Relaxed point defects in SrTa2N4 (Cmcm)

Each is one defect in a periodic cell, named by the atoms that it adds and removes. Nearby atoms may have rearranged, and its site needn't be the most stable one. Unless it was free, the lattice is the bulk crystal's, which may come from another functional.

One N vacancy (N55Sr14Ta28, charge +3), loosely relaxed in r2SCAN:
97
Lattice="0 -10.5189 0 0 0 10.6526 -10.9579 -5.2594 0" pbc="T T T"
N -6.395 -10.502 0.005
N -0.15 -10.512 0
N -7.966 -5.26 0
N -4.811 -5.264 0.02
Ta -10.917 -12.092 0.39
Ta -4.579 -11.955 0.799
Ta -7.726 -11.933 0.772
Ta -9.288 -6.705 0.808
Ta -6.17 -6.693 0.805
Ta -3.063 -6.651 0.775
Ta -1.44 -1.433 0.797
N -9.478 -13.179 1.09
N -6.263 -13.19 1.109
N -7.851 -7.973 1.127
N -4.709 -7.939 1.121
N -1.523 -7.899 1.101
N -3.136 -2.702 1.122
N -0.004 -2.716 1.121
N -7.903 -11.353 2.664
N -4.679 -11.304 2.663
Sr -9.418 -9.384 2.662
Sr -6.278 -9.386 2.662
Sr -3.128 -9.345 2.662
Sr -0.016 -9.339 2.662
N -3.08 -6.069 2.663
N -9.402 -6.049 2.662
N -6.287 -6.045 2.663
Sr -7.861 -4.075 2.663
Sr -4.72 -4.11 2.662
Sr -1.581 -4.079 2.664
N -1.565 -0.804 2.663
N -9.479 -13.18 4.237
N -6.263 -13.19 4.219
N -7.852 -7.972 4.199
N -4.711 -7.939 4.204
N -1.526 -7.9 4.226
N -3.139 -2.703 4.203
N -0.005 -2.716 4.204
Ta -4.588 -11.953 4.523
Ta -9.3 -6.703 4.513
Ta -6.182 -6.69 4.517
Ta -1.449 -1.431 4.525
Ta -7.733 -11.93 4.552
Ta -3.075 -6.651 4.55
Ta -10.923 -12.092 4.936
N -9.535 -10.518 5.343
N -6.387 -10.502 5.318
N -3.199 -10.489 5.346
N -0.145 -10.514 5.32
N -7.961 -5.261 5.323
N -4.805 -5.264 5.306
N -1.67 -5.268 5.331
Ta -9.258 -14.395 6.106
Ta -1.608 -9.186 6.088
Ta -10.858 -9.079 6.134
Ta -7.761 -9.081 6.121
Ta -4.673 -9.079 6.115
Ta -6.136 -3.822 6.109
Ta -3.018 -3.812 6.119
N -7.837 -13.093 6.409
N -9.402 -7.814 6.438
N -6.283 -7.817 6.427
N -3.157 -7.836 6.406
N -4.688 -2.552 6.429
N -1.57 -2.553 6.431
N -0.023 -7.817 6.537
N -9.394 -14.962 7.988
Sr -9.362 -11.668 7.99
Sr -6.27 -11.676 7.989
Sr -3.149 -11.676 7.989
N -7.833 -9.71 7.989
N -4.72 -9.703 7.988
N -1.579 -9.689 7.988
Sr -7.831 -6.405 7.988
Sr -4.716 -6.399 7.99
Sr -1.629 -6.422 7.988
N -0.011 -4.479 7.988
N -6.255 -4.431 7.989
N -3.135 -4.447 7.989
Sr -0.009 -1.14 7.988
N -0.025 -7.818 9.441
N -9.403 -7.81 9.539
N -1.572 -2.553 9.547
N -7.839 -13.092 9.569
N -6.285 -7.817 9.552
N -3.157 -7.834 9.571
N -4.691 -2.55 9.551
Ta -10.854 -9.077 9.842
Ta -9.261 -14.395 9.867
Ta -1.604 -9.187 9.881
Ta -7.759 -9.082 9.855
Ta -4.665 -9.081 9.858
Ta -6.137 -3.823 9.866
Ta -3.021 -3.814 9.854
N -9.544 -10.518 10.638
N -3.208 -10.489 10.63
N -1.676 -5.267 10.646

One N vacancy (N55Sr14Ta28, charge +1), loosely relaxed in r2SCAN:
97
Lattice="0 -10.5189 0 0 0 10.6526 -10.9579 -5.2594 0" pbc="T T T"
N -7.853 -5.262 0.001
N -4.733 -5.254 0.005
N -1.554 -5.255 0.002
Ta -7.875 -11.932 0.811
Ta -4.761 -11.906 0.769
Ta -9.258 -6.747 0.808
Ta -6.199 -6.662 0.787
Ta -3.118 -6.676 0.828
Ta -0.016 -6.683 0.765
Ta -1.684 -1.487 0.815
N -9.383 -13.214 1.11
N -6.283 -13.195 1.077
N -7.805 -7.975 1.14
N -1.59 -7.955 1.1
N -4.681 -7.945 1.103
N -3.14 -2.717 1.122
N 0 -2.609 1.064
N -0.008 -6.091 2.649
N -7.837 -11.301 2.662
N -4.707 -11.339 2.654
Sr -9.414 -9.372 2.679
Sr -6.258 -9.358 2.677
Sr -3.138 -9.373 2.663
Sr -0.003 -9.34 2.688
N -6.254 -6.068 2.656
N -9.392 -6.042 2.668
N -3.135 -6.037 2.663
Sr -7.829 -4.103 2.655
Sr -4.707 -4.081 2.669
Sr -1.553 -4.113 2.676
N -1.565 -0.78 2.668
N -9.39 -13.199 4.217
N -6.27 -13.199 4.221
N -7.831 -7.945 4.215
N -4.697 -7.939 4.22
N -1.581 -7.938 4.217
N -3.13 -2.686 4.215
N -0.002 -2.682 4.222
Ta -7.839 -11.954 4.549
Ta -4.702 -11.937 4.55
Ta -9.406 -6.668 4.526
Ta -6.278 -6.674 4.549
Ta -0.014 -6.683 4.547
Ta -1.57 -1.417 4.527
Ta -3.145 -6.697 4.558
N -9.404 -10.519 5.323
N -6.25 -10.517 5.321
N -3.145 -10.518 5.323
N -7.811 -5.261 5.324
N -4.706 -5.261 5.326
N -1.552 -5.259 5.323
N 0.001 0 5.322
Ta -9.387 -14.361 6.119
Ta -10.944 -9.096 6.099
Ta -7.813 -9.08 6.089
Ta -4.681 -9.103 6.096
Ta -1.552 -9.11 6.119
Ta -6.256 -3.842 6.097
Ta -3.118 -3.823 6.097
N -10.955 -13.096 6.424
N -7.827 -13.093 6.431
N -9.377 -7.84 6.429
N -6.26 -7.839 6.427
N -3.126 -7.834 6.432
N -4.687 -2.579 6.426
N -1.567 -2.579 6.429
N -9.392 -14.998 7.978
Sr -9.404 -11.665 7.97
Sr -6.251 -11.697 7.976
Sr -3.128 -11.675 7.991
N -10.95 -9.687 7.997
N -7.822 -9.741 7.984
N -4.703 -9.711 7.991
N -1.565 -9.736 7.978
Sr -10.954 -6.438 7.958
Sr -7.82 -6.405 7.984
Sr -4.699 -6.42 7.97
Sr -1.543 -6.406 7.968
N -3.12 -4.477 7.985
N -6.25 -4.439 7.992
N -7.818 -13.061 9.523
N -9.367 -7.823 9.547
N -6.275 -7.832 9.544
N -3.152 -7.804 9.507
N -1.575 -2.564 9.536
N 0 -7.908 9.583
N -4.674 -2.583 9.569
Ta -9.272 -14.291 9.831
Ta -7.832 -9.103 9.818
Ta -1.695 -9.032 9.837
Ta -3.08 -3.845 9.835
Ta -10.937 -9.093 9.881
Ta -4.751 -9.117 9.858
Ta -6.194 -3.871 9.877
N -9.409 -10.524 10.646
N -6.229 -10.525 10.642
N -3.109 -10.515 10.645

One N vacancy (N55Sr14Ta28, charge +2, atomic moments summing to 0.4 μB), loosely relaxed in r2SCAN:
97
Lattice="0 -10.5189 0 0 0 10.6526 -10.9579 -5.2594 0" pbc="T T T"
N -7.916 -5.257 0.001
Ta -7.886 -11.924 0.83
Ta -4.796 -11.915 0.785
Ta -9.23 -6.763 0.824
Ta -6.16 -6.667 0.801
Ta -3.088 -6.668 0.841
Ta -0.007 -6.694 0.763
Ta -1.719 -1.504 0.822
N -9.376 -13.217 1.111
N -6.287 -13.194 1.08
N -7.805 -7.983 1.141
N -1.59 -7.958 1.106
N -4.676 -7.938 1.098
N -3.143 -2.727 1.133
N 0 -2.606 1.052
N -0.006 -6.102 2.645
N -7.839 -11.299 2.662
N -4.709 -11.342 2.654
Sr -9.42 -9.377 2.683
Sr -6.257 -9.361 2.69
Sr -3.138 -9.377 2.662
Sr -0.005 -9.338 2.716
N -6.252 -6.073 2.658
N -9.397 -6.041 2.67
N -3.13 -6.035 2.663
Sr -7.83 -4.111 2.656
Sr -4.71 -4.088 2.682
Sr -1.548 -4.116 2.682
N -1.562 -0.78 2.669
N -9.388 -13.199 4.217
N -6.272 -13.2 4.222
N -7.833 -7.947 4.214
N -4.696 -7.941 4.221
N -1.583 -7.938 4.218
N -3.13 -2.687 4.215
N -0.003 -2.683 4.226
Ta -9.409 -6.673 4.529
Ta -1.572 -1.415 4.526
Ta -7.846 -11.965 4.562
Ta -4.705 -11.938 4.556
Ta -6.282 -6.674 4.559
Ta -3.148 -6.704 4.567
Ta -0.019 -6.679 4.552
N -9.408 -10.519 5.324
N -6.247 -10.516 5.321
N -3.149 -10.517 5.322
N -10.957 -5.259 5.323
N -7.807 -5.262 5.324
N -4.708 -5.262 5.325
N -1.547 -5.259 5.323
Ta -9.386 -14.364 6.12
Ta -10.941 -9.1 6.095
Ta -7.811 -9.074 6.08
Ta -4.677 -9.104 6.086
Ta -1.55 -9.105 6.117
Ta -6.254 -3.841 6.09
Ta -3.113 -3.813 6.085
N -10.955 -13.096 6.42
N -7.827 -13.091 6.431
N -9.374 -7.84 6.429
N -6.262 -7.838 6.425
N -3.124 -7.832 6.432
N -4.685 -2.579 6.424
N -1.569 -2.579 6.429
Sr -10.952 -6.441 7.931
N -9.395 -14.997 7.977
Sr -9.41 -11.662 7.963
Sr -6.248 -11.69 7.963
Sr -3.128 -11.668 7.989
N -10.951 -9.676 8.001
N -7.826 -9.743 7.984
N -4.705 -9.705 7.989
N -1.561 -9.738 7.977
Sr -7.819 -6.401 7.985
Sr -4.7 -6.417 7.957
Sr -1.538 -6.401 7.964
N -3.118 -4.479 7.984
N -6.249 -4.437 7.991
N -7.814 -13.05 9.512
N -9.366 -7.821 9.542
N -6.28 -7.84 9.549
N -3.152 -7.796 9.507
N -1.581 -2.56 9.535
N -0.001 -7.912 9.594
N -4.671 -2.584 9.566
Ta -9.235 -14.273 9.824
Ta -7.862 -9.111 9.806
Ta -4.791 -9.113 9.845
Ta -1.724 -9.015 9.822
Ta -3.066 -3.853 9.817
Ta -10.944 -9.084 9.884
Ta -6.156 -3.861 9.861
N -9.399 -10.519 10.648
N -6.194 -10.52 10.649
N -3.05 -10.521 10.645
N -4.768 -5.258 10.65
N -1.564 -5.259 10.651

One Sr vacancy (N56Sr13Ta28, charge -2), loosely relaxed in r2SCAN:
97
Lattice="0 -10.5189 0 0 0 10.6526 -10.9579 -5.2594 0" pbc="T T T"
N -3.115 -10.523 0.01
N -7.888 -5.261 0.006
Ta -7.729 -11.944 0.777
Ta -4.587 -11.933 0.784
Ta -9.356 -6.669 0.777
Ta -6.227 -6.676 0.791
Ta -3.09 -6.669 0.782
Ta -1.464 -1.394 0.782
Ta -10.894 -12.05 0.856
N -9.359 -13.191 1.087
N -6.256 -13.198 1.12
N -7.823 -7.956 1.081
N -4.705 -7.939 1.11
N -1.583 -7.919 1.083
N -3.142 -2.692 1.1
N -0.004 -2.714 1.08
Sr -6.213 -9.361 2.648
Sr -9.387 -9.34 2.647
Sr -1.59 -4.074 2.649
N -10.955 -11.257 2.655
N -7.811 -11.293 2.658
N -4.648 -11.287 2.661
Sr -2.892 -9.375 2.656
N -9.42 -6.171 2.658
N -6.302 -6.045 2.657
N -3.141 -6.037 2.656
Sr -8.066 -4.13 2.65
Sr -4.763 -4.101 2.653
N -1.529 -0.891 2.66
N -9.36 -13.21 4.222
N -6.267 -13.212 4.206
N -7.832 -7.972 4.228
N -4.704 -7.952 4.2
N -1.581 -7.93 4.243
N -3.153 -2.701 4.226
N -0.018 -2.73 4.24
Ta -10.843 -12.036 4.45
Ta -7.717 -11.945 4.513
Ta -4.578 -11.933 4.518
Ta -9.296 -6.693 4.531
Ta -6.152 -6.7 4.525
Ta -3.024 -6.673 4.532
Ta -1.435 -1.415 4.532
N -9.543 -10.534 5.318
N -6.389 -10.509 5.326
N -3.248 -10.506 5.321
N -8.009 -5.26 5.313
N -4.878 -5.251 5.317
N -1.749 -5.24 5.325
N -0.146 -10.552 5.407
Ta -9.27 -14.345 6.112
Ta -10.811 -9.116 6.094
Ta -7.69 -9.093 6.11
Ta -4.561 -9.08 6.119
Ta -1.424 -9.102 6.099
Ta -6.134 -3.803 6.114
Ta -2.992 -3.805 6.112
N -10.956 -13.082 6.428
N -7.828 -13.072 6.441
N -9.398 -7.839 6.444
N -6.264 -7.81 6.438
N -3.151 -7.799 6.436
N -1.576 -2.554 6.45
N -4.713 -2.537 6.445
N -9.394 -14.969 7.993
Sr -9.407 -11.688 7.999
Sr -6.277 -11.662 7.998
Sr -3.14 -11.664 8.003
N -7.84 -9.72 7.987
N -4.707 -9.717 7.984
N -1.59 -9.694 7.99
Sr -7.844 -6.419 7.998
Sr -4.715 -6.404 7.992
Sr -1.586 -6.429 7.99
N -6.279 -4.458 7.99
N -3.155 -4.458 7.992
N -0.025 -4.479 7.99
Sr -0.017 -1.156 7.994
N -7.834 -13.087 9.547
N -9.422 -7.848 9.532
N -6.279 -7.823 9.534
N -3.162 -7.83 9.545
N -4.725 -2.555 9.544
N -1.592 -2.583 9.541
N -0.016 -7.84 9.553
Ta -9.437 -14.374 9.875
Ta -7.926 -9.115 9.875
Ta -4.785 -9.068 9.866
Ta -1.617 -9.097 9.871
Ta -0.056 -3.879 9.866
Ta -6.277 -3.818 9.858
Ta -3.148 -3.843 9.859
N -9.41 -10.505 10.63
N -6.273 -10.507 10.644
N -4.753 -5.249 10.648
N -1.638 -5.241 10.629
N -0.013 -0.041 10.577

One Ta vacancy (N56Sr14Ta27, charge -5), loosely relaxed in r2SCAN:
97
Lattice="0 -10.5189 0 0 0 10.6526 -10.9579 -5.2594 0" pbc="T T T"
Ta -4.871 -11.927 0.742
Ta -9.292 -6.668 0.743
Ta -6.087 -6.659 0.74
Ta -1.675 -1.419 0.737
Ta -8.096 -12.019 0.766
Ta -2.869 -6.756 0.768
N -10.949 -7.991 1.031
N -9.278 -13.395 1.112
N -6.306 -13.211 1.111
N -1.688 -8.134 1.11
N -4.65 -7.951 1.105
N -7.796 -7.939 1.09
N -3.155 -2.688 1.101
Sr -9.405 -9.356 2.639
Sr -6.274 -9.344 2.638
Sr -0.004 -9.208 2.558
N -9.409 -6.061 2.648
Sr -4.686 -4.086 2.645
Sr -1.552 -4.098 2.645
N -1.548 -0.807 2.649
N -7.862 -11.3 2.665
N -4.736 -11.334 2.671
Sr -3.153 -9.407 2.677
N -6.22 -6.074 2.668
N -3.097 -6.037 2.665
Sr -7.808 -4.145 2.68
N -10.956 -11.171 2.868
N -9.383 -13.208 4.238
N -6.276 -13.21 4.207
N -4.684 -7.951 4.208
N -7.828 -7.936 4.221
N -1.582 -7.947 4.238
N -3.134 -2.682 4.222
N -0.001 -2.677 4.228
Ta -7.887 -11.949 4.499
Ta -4.758 -11.916 4.54
Ta -9.411 -6.676 4.519
Ta -6.246 -6.661 4.54
Ta -3.101 -6.695 4.497
Ta -0.011 -6.605 4.525
Ta -1.602 -1.414 4.515
N -6.238 -10.514 5.319
N -3.124 -10.525 5.305
N -10.941 -5.263 5.343
N -7.803 -5.266 5.312
N -4.703 -5.252 5.325
N -9.345 -10.512 5.396
N -1.602 -5.249 5.397
Ta -7.821 -9.121 6.098
Ta -4.663 -9.064 6.117
Ta -3.132 -3.865 6.095
Ta -6.286 -3.808 6.115
Ta -9.42 -14.385 6.162
Ta -1.535 -9.128 6.159
Ta 0 -3.814 6.169
N -9.385 -7.832 6.44
N -6.23 -7.823 6.422
N -4.715 -2.56 6.421
N -1.563 -2.572 6.441
N -10.952 -13.149 6.514
N -7.821 -13.092 6.451
N -3.126 -7.836 6.456
Sr -9.39 -11.657 8.011
Sr -6.263 -11.657 7.994
Sr -3.145 -11.693 7.977
N -1.598 -9.793 7.967
N -7.792 -9.688 7.968
N -4.68 -9.72 7.986
Sr -7.802 -6.424 7.971
Sr -4.687 -6.391 7.99
Sr -1.564 -6.398 8.006
N -9.359 -4.531 7.972
N -6.273 -4.451 7.99
N -3.164 -4.425 7.974
N 0 -4.425 8.04
Sr -10.955 -6.458 8.053
N -0.005 -7.936 9.436
N -7.857 -13.037 9.53
N -9.364 -7.811 9.538
N -6.198 -7.786 9.539
N -3.095 -7.779 9.528
N -1.593 -2.57 9.546
N -4.753 -2.533 9.547
Ta -9.479 -14.338 9.905
Ta -4.702 -9.07 9.865
Ta -1.522 -9.071 9.905
Ta -7.89 -9.037 9.875
Ta -6.306 -3.818 9.873
Ta -3.124 -3.794 9.884
Ta -0.039 -3.99 10.035
N -3.079 -10.552 10.643
N -6.096 -10.465 10.649
N -9.237 -10.422 10.582
N -10.942 -5.251 10.605
N -7.841 -5.287 10.642
N -4.828 -5.21 10.64
N -1.705 -5.165 10.585

One interstitial N atom (N57Sr14Ta28, charge +1), loosely relaxed in r2SCAN:
99
Lattice="0 -10.5189 0 0 0 10.6526 -10.9579 -5.2594 0" pbc="T T T"
N -9.941 -10.52 0.005
N -8.673 -10.517 0.006
N -6.004 -10.515 0.012
N -3.036 -10.517 0.011
N -10.862 -5.251 0.01
N -7.782 -5.261 0.01
N -4.682 -5.257 0.007
N -1.677 -5.258 0.004
Ta -4.712 -11.922 0.771
Ta -9.446 -6.66 0.791
Ta -6.296 -6.656 0.8
Ta -3.186 -6.647 0.78
Ta -1.626 -1.416 0.803
Ta -0.115 -6.845 0.931
Ta -7.788 -12.179 0.957
N -10.946 -7.963 1.067
N -7.825 -7.963 1.064
N -4.715 -7.943 1.08
N -3.087 -2.7 1.112
N -9.41 -13.267 1.198
N -6.189 -13.282 1.186
N -1.637 -8.021 1.162
Sr -6.251 -9.368 2.62
Sr -1.561 -4.109 2.639
Sr -10.955 -14.704 2.743
N -10.947 -11.297 2.698
N -7.826 -11.288 2.703
N -4.682 -11.345 2.671
Sr -3.141 -9.367 2.673
Sr -9.385 -9.337 2.68
N -9.39 -6.116 2.671
N -6.252 -6.088 2.67
N -3.125 -6.079 2.668
Sr -4.674 -4.112 2.689
N -1.563 -0.819 2.676
Sr -7.819 -4.204 2.765
N -9.378 -13.218 4.238
N -6.253 -13.22 4.233
N -10.953 -7.976 4.224
N -7.81 -7.977 4.223
N -4.678 -7.966 4.216
N -1.542 -7.955 4.221
N -3.116 -2.7 4.235
Ta -4.554 -11.94 4.54
Ta -2.972 -6.691 4.542
Ta -10.807 -11.955 4.571
Ta -7.676 -11.946 4.562
Ta -9.248 -6.714 4.565
Ta -6.091 -6.718 4.552
Ta -1.435 -1.446 4.55
N -9.517 -10.509 5.332
N -6.375 -10.508 5.334
N -3.263 -10.509 5.336
N -0.148 -10.507 5.335
N -7.997 -5.251 5.335
N -1.698 -5.253 5.335
N -4.839 -5.249 5.334
Ta -9.244 -14.315 6.112
Ta -10.811 -9.076 6.11
Ta -7.68 -9.082 6.112
Ta -4.555 -9.089 6.138
Ta -1.438 -9.064 6.13
Ta -6.094 -3.793 6.122
Ta -2.973 -3.821 6.132
N -10.951 -13.047 6.446
N -7.808 -13.044 6.447
N -9.377 -7.804 6.433
N -6.253 -7.804 6.437
N -3.117 -7.801 6.434
N -1.542 -2.549 6.449
N -4.677 -2.539 6.454
Sr -10.951 -6.325 7.93
Sr -7.816 -6.305 7.911
N -9.384 -14.912 8.001
Sr -9.381 -11.689 7.99
Sr -3.138 -11.664 8.003
N -10.942 -9.731 7.976
N -7.824 -9.74 7.967
N -4.68 -9.684 8
N -1.561 -9.693 7.994
Sr -4.673 -6.397 7.985
Sr -1.559 -6.398 8.034
N -6.25 -4.422 8.002
N -3.124 -4.427 8.003
Sr -6.246 -11.657 8.052
N -9.407 -7.76 9.47
N -6.189 -7.749 9.491
N -1.635 -2.49 9.508
N -10.946 -13.074 9.597
N -7.82 -13.068 9.61
N -3.089 -7.817 9.561
N -4.714 -2.57 9.584
Ta -7.789 -8.848 9.717
Ta -0.114 -3.662 9.751
Ta -9.436 -14.362 9.884
Ta -4.703 -9.103 9.906
Ta -1.619 -9.09 9.873
Ta -3.174 -3.87 9.901
Ta -6.279 -3.848 9.874

One interstitial N atom (N57Sr14Ta28, charge +3), loosely relaxed in r2SCAN:
99
Lattice="0 -10.5189 0 0 0 10.6526 -10.9579 -5.2594 0" pbc="T T T"
N -3.233 -10.535 0.01
Ta -9.338 -6.85 0.332
Ta -1.506 -1.403 0.748
Ta -10.83 -11.961 0.766
Ta -7.723 -11.964 0.774
Ta -4.605 -11.964 0.793
Ta -6.154 -6.69 0.753
Ta -3.022 -6.698 0.784
N -10.951 -7.955 1.018
N -7.881 -7.969 1.011
N -9.391 -13.241 1.098
N -6.269 -13.226 1.099
N -1.586 -7.964 1.086
N -4.699 -7.95 1.1
N -3.144 -2.695 1.111
N -7.824 -11.353 2.654
N -4.713 -11.316 2.653
Sr -9.408 -9.416 2.653
Sr -6.288 -9.357 2.651
Sr -3.152 -9.388 2.654
Sr -0.095 -9.224 2.654
N -9.417 -6.942 2.653
N -6.357 -6.133 2.652
N -3.116 -6.059 2.653
N -0.009 -6.116 2.654
N -9.453 -5.789 2.661
Sr -4.708 -4.151 2.653
Sr -1.561 -4.097 2.653
Sr -7.772 -4.017 2.654
N -1.484 -0.855 2.654
N -9.393 -13.239 4.21
N -6.271 -13.224 4.21
N -1.587 -7.96 4.223
N -4.701 -7.946 4.205
N -3.147 -2.695 4.197
N -10.954 -7.954 4.288
N -7.88 -7.968 4.294
Ta -10.836 -11.958 4.54
Ta -7.732 -11.96 4.531
Ta -4.611 -11.959 4.508
Ta -6.16 -6.686 4.548
Ta -3.029 -6.698 4.523
Ta -1.516 -1.403 4.557
Ta -9.343 -6.851 4.975
N -9.529 -10.53 5.317
N -6.389 -10.535 5.321
N -3.232 -10.533 5.294
N -4.827 -5.252 5.305
N -1.638 -5.246 5.34
N -0.112 -10.552 5.363
N -7.968 -5.296 5.376
Ta -9.283 -14.356 6.123
Ta -7.686 -9.163 6.116
Ta -4.564 -9.096 6.107
Ta -1.453 -9.094 6.111
Ta -0.029 -3.951 6.101
Ta -6.182 -3.831 6.113
Ta -3.087 -3.836 6.112
N -7.831 -13.088 6.432
N -6.263 -7.857 6.412
N -3.138 -7.819 6.425
N -0.006 -7.831 6.424
N -4.707 -2.573 6.425
N -1.596 -2.592 6.415
N -9.425 -7.858 6.573
N -9.405 -14.999 7.979
Sr -9.402 -11.688 7.979
Sr -6.253 -11.69 7.979
Sr -3.147 -11.669 7.981
N -7.815 -9.755 7.978
N -4.683 -9.715 7.979
N -1.577 -9.709 7.979
Sr -7.799 -6.411 7.979
Sr -4.713 -6.43 7.976
Sr -1.595 -6.449 7.978
N -6.26 -4.46 7.979
N -3.158 -4.473 7.979
N -0.032 -4.49 7.979
Sr -0.063 -1.167 7.979
N -9.425 -7.857 9.387
N -7.833 -13.088 9.528
N -6.264 -7.855 9.546
N -3.137 -7.821 9.534
N -0.006 -7.829 9.536
N -4.708 -2.572 9.537
N -1.598 -2.593 9.543
Ta -9.286 -14.357 9.833
Ta -7.688 -9.163 9.837
Ta -1.454 -9.093 9.846
Ta -6.185 -3.834 9.84
Ta -3.094 -3.84 9.839
Ta -4.565 -9.097 9.852
Ta -0.033 -3.951 9.857
N -0.113 -10.55 10.597
N -9.532 -10.53 10.642
N -6.393 -10.535 10.634
N -7.966 -5.295 10.58
N -1.641 -5.247 10.615
N -4.828 -5.255 10.651

One interstitial N atom (N57Sr14Ta28, charge -1), loosely relaxed in r2SCAN:
99
Lattice="0 -10.5189 0 0 0 10.6526 -10.9579 -5.2594 0" pbc="T T T"
N -0.751 -10.5 0.021
N -7.639 -5.256 0
Ta -7.832 -11.923 0.785
Ta -4.716 -11.931 0.757
Ta -6.294 -6.662 0.754
Ta -3.185 -6.655 0.791
Ta -0.029 -6.628 0.796
Ta -9.375 -6.829 0.86
Ta -1.623 -1.582 0.867
N -9.426 -13.162 1.072
N -6.322 -13.207 1.101
N -7.782 -7.996 1.139
N -4.698 -7.948 1.098
N -1.604 -7.894 1.068
N -3.228 -2.736 1.145
N -0.024 -2.72 1.167
Sr -0.034 -9.405 2.549
Sr -3.15 -9.375 2.613
Sr -7.865 -4.115 2.615
N -7.842 -11.307 2.66
N -4.72 -11.33 2.666
Sr -9.408 -9.395 2.727
Sr -6.269 -9.353 2.659
N -9.407 -6.097 2.709
N -6.285 -6.071 2.665
N -3.171 -6.045 2.664
N -0.03 -6.043 2.655
Sr -4.745 -4.095 2.663
Sr -1.605 -4.136 2.731
N -1.6 -0.842 2.715
N -9.412 -13.221 4.169
N -6.277 -13.215 4.199
N -7.85 -7.965 4.247
N -4.72 -7.962 4.211
N -1.59 -7.963 4.175
N -3.154 -2.699 4.237
N -0.022 -2.705 4.253
Ta -10.843 -11.98 4.526
Ta -7.7 -11.958 4.527
Ta -4.586 -11.94 4.53
Ta -6.164 -6.681 4.523
Ta -3.036 -6.704 4.525
Ta -9.298 -6.677 4.563
Ta -1.466 -1.418 4.569
N -9.58 -10.51 5.32
N -6.412 -10.509 5.318
N -3.26 -10.509 5.32
N -0.122 -10.508 5.321
N -7.967 -5.251 5.321
N -4.87 -5.25 5.323
N -1.761 -5.251 5.323
Ta -9.289 -14.353 6.083
Ta -7.694 -9.069 6.119
Ta -4.579 -9.088 6.12
Ta -1.461 -9.091 6.082
Ta -10.837 -9.049 6.123
Ta -6.16 -3.827 6.123
Ta -3.028 -3.808 6.125
N -7.849 -13.059 6.399
N -6.273 -7.811 6.449
N -3.151 -7.805 6.414
N -0.023 -7.8 6.395
N -4.721 -2.543 6.436
N -9.406 -7.804 6.478
N -1.585 -2.544 6.471
N -9.402 -14.93 7.937
Sr -9.401 -11.634 7.918
N -1.594 -9.679 7.936
Sr -1.597 -6.368 7.916
Sr -6.264 -11.68 7.987
Sr -3.145 -11.662 8.034
N -7.833 -9.726 7.985
N -4.714 -9.703 7.981
Sr -7.856 -6.39 8.032
Sr -4.736 -6.408 7.985
N -3.161 -4.457 7.989
N -0.018 -4.463 7.993
N -6.279 -4.436 7.984
Sr -0.02 -1.111 8.097
N -7.781 -13.033 9.509
N -6.315 -7.817 9.542
N -3.226 -7.773 9.501
N -0.021 -7.79 9.478
N -9.412 -7.869 9.578
N -4.694 -2.564 9.559
N -1.591 -2.603 9.58
Ta -9.366 -14.197 9.785
Ta -1.615 -8.928 9.774
Ta -10.948 -9.145 9.857
Ta -7.8 -9.112 9.855
Ta -4.697 -9.1 9.887
Ta -3.141 -3.854 9.867
Ta -6.265 -3.845 9.895
N -9.47 -10.517 10.644
N -6.365 -10.518 10.648
N -3.399 -10.514 10.649
N -10.288 -5.261 10.638
N -1.584 -5.248 10.65
N -4.678 -5.252 10.651

One interstitial N atom (N57Sr14Ta28, charge -3), loosely relaxed in r2SCAN:
99
Lattice="0 -10.5189 0 0 0 10.6526 -10.9579 -5.2594 0" pbc="T T T"
N -9.261 -10.529 0.013
N -6.183 -10.523 0.019
N -3.139 -10.524 0.012
N -0.081 -10.527 0.007
N -4.58 -5.273 0.008
N -1.416 -5.268 0.012
N -7.852 -4.948 0.645
Ta -9.34 -6.63 0.698
Ta -6.375 -6.612 0.683
Ta -7.907 -11.948 0.805
Ta -4.731 -11.927 0.796
Ta -3.271 -6.724 0.777
Ta -0.119 -6.704 0.784
Ta -1.551 -1.422 0.794
N -9.403 -13.205 1.142
N -6.238 -13.212 1.122
N -10.947 -7.95 1.092
N -7.835 -7.974 1.115
N -4.713 -7.972 1.133
N -1.575 -7.975 1.142
N -3.118 -2.714 1.104
Sr -9.406 -9.32 2.625
Sr -6.274 -9.33 2.624
N -7.847 -11.313 2.686
N -4.71 -11.326 2.68
Sr -3.144 -9.376 2.674
Sr -0.007 -9.372 2.684
N -9.441 -6.107 2.701
N -6.246 -6.092 2.693
N -3.151 -6.058 2.676
N -0.021 -6.052 2.679
Sr -4.705 -4.091 2.68
Sr -1.569 -4.099 2.656
N -1.58 -0.808 2.675
Sr -7.84 -4.088 2.837
N -9.422 -13.19 4.241
N -6.273 -13.201 4.241
N -7.839 -7.972 4.237
N -4.69 -7.975 4.238
N -1.583 -7.966 4.227
N -3.139 -2.703 4.224
N -0.035 -2.711 4.245
Ta -9.478 -6.68 4.527
Ta -6.341 -6.681 4.51
Ta -3.233 -6.672 4.536
Ta -0.13 -6.666 4.541
Ta -7.966 -11.917 4.569
Ta -4.826 -11.945 4.567
Ta -1.666 -1.454 4.554
N -9.379 -10.526 5.338
N -6.252 -10.53 5.341
N -3.12 -10.522 5.348
N -10.948 -5.256 5.346
N -7.815 -5.268 5.341
N -4.682 -5.277 5.335
N -1.556 -5.272 5.332
Ta -10.839 -9.116 6.13
Ta -7.688 -9.135 6.115
Ta -4.561 -9.115 6.127
Ta -1.451 -9.11 6.125
Ta -3.037 -3.842 6.145
Ta -9.307 -14.376 6.159
Ta -6.176 -3.865 6.16
N -10.951 -13.078 6.437
N -7.799 -13.084 6.438
N -9.366 -7.862 6.437
N -6.218 -7.864 6.437
N -3.1 -7.833 6.45
N -4.65 -2.566 6.433
N -1.545 -2.573 6.454
Sr -7.8 -6.448 7.841
N -9.403 -14.948 7.977
Sr -3.113 -11.682 8.009
N -10.935 -9.74 7.997
N -7.795 -9.747 7.995
N -4.666 -9.739 8.002
N -1.536 -9.725 8.002
Sr -10.931 -6.426 7.993
Sr -4.673 -6.441 8.003
Sr -1.538 -6.435 8.018
N -3.106 -4.478 8.003
N -6.208 -4.443 7.983
Sr -9.375 -11.729 8.057
Sr -6.244 -11.736 8.055
N -9.394 -7.859 9.538
N -1.569 -2.568 9.535
N -10.941 -13.091 9.584
N -7.827 -13.081 9.565
N -6.231 -7.847 9.558
N -3.114 -7.818 9.574
N -4.707 -2.574 9.551
Ta -7.879 -9.105 9.875
Ta -4.695 -9.127 9.889
Ta -1.514 -9.11 9.895
Ta -3.249 -3.812 9.898
Ta -0.095 -3.826 9.887
Ta -9.314 -14.427 9.988
N -7.864 -5.591 10.033
Ta -6.355 -3.93 9.996
